Relaxed surfaces of PtZn4 (I4/m)

Miller indices refer to the conventional cell with roughly a = 6.1 Å, c = 3.8 Å. A slab's termination, or an adsorbate's site, needn't be the most stable one. Unless it was free, the lattice is the bulk crystal's, which may come from another functional.

A (121) slab (6 Pt and 24 Zn atoms), relaxed in r2SCAN:
30
Lattice="4.6992 0 0 2.268 6.7349 0 0 0 25.2782" pbc="T T F"
Zn 3.167 2.744 6.913
Zn 3.214 0.035 6.968
Zn 0.831 1.448 7.011
Zn 3.124 5.394 6.991
Pt 5.471 4.104 7.261
Zn 2.335 1.333 9.312
Zn 4.699 2.648 9.317
Zn 2.347 4.039 9.308
Zn 4.616 5.442 9.299
Pt 6.949 6.728 9.34
Zn 3.873 1.321 11.519
Zn 3.852 3.984 11.54
Zn 6.187 5.327 11.512
Zn 3.795 6.7 11.535
Pt 1.519 2.65 11.551
Zn 0.741 1.268 13.743
Zn 5.383 3.983 13.738
Pt 3.017 5.317 13.727
Zn 3.048 2.64 13.766
Zn 5.362 6.646 13.759
Pt 2.286 1.239 15.938
Zn 4.619 2.525 15.979
Zn 2.189 3.929 15.97
Zn 4.537 5.32 15.962
Zn 6.901 6.635 15.966
Pt 3.764 3.863 18.017
Zn 3.753 1.198 18.31
Zn 1.412 2.573 18.287
Zn 3.705 6.519 18.268
Zn 6.068 5.223 18.365

A (231) slab (7 Pt and 28 Zn atoms), relaxed in r2SCAN:
35
Lattice="4.6992 0 0 -0.9192 9.6465 0 0 0 24.7068" pbc="T T F"
Zn 4.133 2.647 7.301
Zn 1.733 1.406 7.473
Zn 0.773 8.509 7.809
Pt 4.042 0.216 7.918
Zn 3.138 7.305 8.207
Zn 0.813 6.006 8.456
Zn 3.119 4.743 8.781
Pt 0.814 3.5 9.249
Zn 3.12 2.176 9.644
Zn 0.81 0.842 9.943
Zn 2.25 9.102 10.212
Zn -0.099 7.819 10.489
Pt 2.264 6.538 10.826
Zn -0.073 5.266 11.023
Zn 2.322 3.972 11.425
Zn -0.003 2.644 11.739
Zn 2.353 1.305 12.079
Pt 0 0 12.353
Zn 1.427 8.341 12.627
Zn 3.783 7.003 12.968
Zn 1.458 5.675 13.281
Zn 3.853 4.381 13.684
Pt 1.516 3.108 13.881
Zn 3.879 1.828 14.218
Zn 1.53 0.545 14.495
Zn 2.969 8.805 14.764
Zn 0.66 7.471 15.063
Pt 2.966 6.147 15.457
Zn 0.661 4.904 15.926
Zn 2.967 3.64 16.251
Zn 0.642 2.342 16.499
Pt -0.262 9.431 16.788
Zn 3.007 1.137 16.898
Zn 2.047 8.241 17.233
Zn -0.353 6.999 17.406

A (101) slab (5 Pt and 20 Zn atoms), relaxed in r2SCAN:
25
Lattice="4.6992 0 0 0.756 4.638 0 0 0 29.5909" pbc="T T F"
Zn 4.826 2.274 7.288
Zn 2.323 0.935 7.672
Pt 5.399 4.569 8.371
Zn 3.061 3.346 8.906
Zn 0.804 2.241 9.739
Zn 3.18 1.047 10.314
Zn 1.599 4.498 10.894
Pt 3.944 3.351 11.609
Zn 1.623 2.189 12.248
Zn 3.97 0.979 12.851
Zn 2.412 4.436 13.517
Zn 4.767 3.237 14.162
Pt 2.431 2.067 14.795
Zn 4.795 0.897 15.428
Zn 3.206 4.336 16.074
Zn 0.892 3.155 16.74
Zn 3.239 1.944 17.342
Pt 0.918 0.783 17.981
Zn 4.019 4.274 18.697
Zn 1.682 3.087 19.277
Zn 4.058 1.893 19.852
Zn 1.801 0.788 20.685
Pt 4.919 4.203 21.22
Zn 2.539 3.199 21.919
Zn 4.735 1.86 22.303

A (110) slab (4 Pt and 16 Zn atoms), relaxed in r2SCAN:
20
Lattice="3.7696 0 0 1.8848 4.3046 0 0 0 30.5809" pbc="T T F"
Zn 3.77 0.686 7.375
Zn 1.885 2.422 7.986
Pt 3.77 4.111 8.771
Zn 3.77 1.647 9.779
Zn 1.885 3.406 10.572
Zn 1.885 0.802 11.405
Zn 3.77 2.555 12.31
Pt 1.885 4.293 13.135
Zn 1.885 1.714 13.996
Zn 3.77 3.458 14.864
Zn 3.77 0.846 15.717
Zn 1.885 2.59 16.585
Pt 1.885 0.011 17.446
Zn 3.77 1.749 18.271
Zn 1.885 3.502 19.175
Zn 1.885 0.899 20.009
Zn 3.77 2.657 20.802
Pt 3.77 0.193 21.81
Zn 1.885 1.882 22.595
Zn 3.77 3.619 23.206
